Relaxed crystal structures

AlNbO4 (P2/c), relaxed in r2SCAN:
{"group": "P2/c", "cell": {"a": 4.542, "b": 5.45, "c": 4.867, "beta": 88.12}, "sites": [["Al", "2e", 0, 0.1572, 0.25], ["Nb", "2f", 0.5, 0.6893, 0.25], ["O", "4g", 0.2227, 0.11, 0.5701], ["O", "4g", 0.2665, 0.3817, 0.0863]]}
